Relaxed structures: P63/mmc Hf(0001) on Pm-3m Ni3Ge(111)

7 cells of Hf(0001) on 3 of Ni3Ge(111), with [1-540] along [1-21]; the film is strained by +2.5% and +2.5% in the plane and −0.9% along its normal. The learned potential PET-MAD placed the film on the substrate, for up to three pairs of terminations. DFT then relaxed up to 6 Å on each side of the interface, with the rest of the substrate held and the rest of the film rigid, and the same atoms of each slab alone.

The interface (Ge18Hf35Ni54), relaxed in r2SCAN+rVV10:
107
Lattice="0 8.6298 0 -7.4736 -4.3149 0 0 0 35.84" pbc="T T F"
Ge -4.984 -2.873 6.727
Ge -2.493 1.442 6.727
Ge -0.002 5.757 6.727
Ni -7.472 -2.869 6.837
Ni -6.226 -0.717 6.836
Ni -3.729 -0.719 6.842
Ni -1.244 -0.717 6.836
Ni -4.981 1.445 6.837
Ni -6.22 3.596 6.842
Ni -3.735 3.598 6.836
Ni -1.238 3.596 6.842
Ni -2.49 5.76 6.837
Ni -6.227 -3.588 8.828
Ge -7.471 -1.437 8.819
Ni -4.983 -1.443 8.827
Ge -2.489 -1.437 8.819
Ni -6.24 0.725 8.824
Ni -3.736 0.727 8.828
Ni -1.257 0.724 8.824
Ge -4.98 2.878 8.819
Ni -2.492 2.872 8.827
Ni -3.749 5.039 8.824
Ni -1.244 5.042 8.828
Ni -0.001 7.187 8.827
Ni -6.228 -2.156 10.847
Ni -3.738 -2.159 10.845
Ni -2.493 0.001 10.845
Ni -6.229 2.156 10.845
Ni -3.737 2.159 10.847
Ni -1.247 2.156 10.845
Ni -4.984 4.316 10.845
Ni -0.002 4.316 10.845
Ni -1.245 6.474 10.847
Ge -4.982 0.002 10.852
Ge 0 0.002 10.852
Ge -2.491 4.317 10.852
Ni -6.234 -0.734 12.848
Ni -3.725 -0.719 12.844
Ni -4.992 1.449 12.845
Ni -7.467 -2.879 12.907
Ni -1.25 -0.711 12.909
Ge -2.468 1.456 12.854
Ni -6.236 3.589 12.908
Ni -3.738 3.595 12.914
Ni -1.246 3.596 12.913
Ge -4.98 5.722 12.857
Ni -2.491 5.754 12.915
Ge -0.027 5.766 12.855
Ni -4.962 -1.474 14.803
Ni -6.272 0.723 14.802
Ni -3.714 0.75 14.799
Ge -0.003 2.846 14.944
Ge -5.002 2.894 14.944
Ge -2.462 7.196 14.947
Ni -1.236 0.734 14.973
Ni -2.493 2.879 14.973
Ni -6.223 5.017 14.973
Ni -3.735 5.035 14.976
Ni -1.246 5.027 14.973
Ni -0.017 7.198 14.978
Ge -4.978 0 16.606
Ni -6.111 -2.144 16.988
Ni -3.711 -2.053 17.003
Ni -7.391 -0.077 16.99
Ni -2.556 0.085 16.985
Ni -6.266 2.047 16.985
Ni -3.832 2.121 16.989
Ge -7.47 4.314 17.034
Ge -2.487 4.311 16.995
Ni -1.262 2.138 17.124
Ni -4.984 4.337 17.126
Ni -1.216 6.456 17.123
Hf -4.981 -0.011 19.229
Hf -2.821 2.491 19.241
Hf -0.739 4.912 19.242
Hf -3.889 5.506 19.247
Hf -7.117 -2.441 19.261
Hf -1.81 -0.661 19.253
Hf -6.008 3.053 19.258
Hf -5.301 -1.835 21.695
Hf -3.212 0.629 21.694
Hf -6.388 1.203 21.693
Hf -1.068 3.076 21.709
Hf -4.257 3.711 21.709
Hf -7.463 4.309 21.723
Hf -2.107 6.154 21.703
Hf -7.106 -2.479 24.18
Hf -1.768 -0.63 24.18
Hf -4.971 -0.014 24.18
Hf -2.836 2.452 24.18
Hf -6.039 3.068 24.18
Hf -0.7 4.918 24.18
Hf -3.903 5.534 24.18
Hf -5.329 -1.865 26.727
Hf -3.194 0.6 26.727
Hf -6.397 1.217 26.727
Hf -1.058 3.066 26.727
Hf -4.261 3.683 26.727
Hf -7.464 4.299 26.727
Hf -2.126 6.148 26.727
Hf -7.11 -2.481 29.111
Hf -1.772 -0.632 29.111
Hf -4.974 -0.016 29.111
Hf -2.839 2.45 29.111
Hf -6.042 3.066 29.111
Hf -0.704 4.916 29.111
Hf -3.907 5.532 29.111

The strained slab of P63/mmc Hf(0001) alone (Hf35), relaxed in r2SCAN+rVV10:
35
Lattice="0 8.6298 0 -7.4736 -4.3149 0 0 0 23.04" pbc="T T F"
Hf -7.112 -2.512 6.659
Hf -1.772 -0.662 6.661
Hf -4.976 -0.045 6.66
Hf -2.84 2.42 6.66
Hf -6.043 3.037 6.66
Hf -0.705 4.885 6.66
Hf -3.908 5.502 6.66
Hf -5.332 -1.875 8.997
Hf -3.197 0.59 8.998
Hf -6.399 1.207 8.998
Hf -1.061 3.055 8.998
Hf -4.264 3.672 8.998
Hf -7.467 4.289 8.998
Hf -2.129 6.138 8.998
Hf -7.098 -2.487 11.52
Hf -1.76 -0.637 11.52
Hf -4.963 -0.021 11.52
Hf -2.828 2.445 11.52
Hf -6.031 3.061 11.52
Hf -0.692 4.91 11.52
Hf -3.895 5.527 11.52
Hf -5.321 -1.872 14.067
Hf -3.186 0.593 14.067
Hf -6.389 1.21 14.067
Hf -1.05 3.059 14.067
Hf -4.253 3.675 14.067
Hf -7.456 4.292 14.067
Hf -2.118 6.141 14.067
Hf -7.102 -2.489 16.451
Hf -1.764 -0.639 16.451
Hf -4.966 -0.023 16.451
Hf -2.831 2.443 16.451
Hf -6.034 3.059 16.451
Hf -0.696 4.908 16.451
Hf -3.899 5.525 16.451
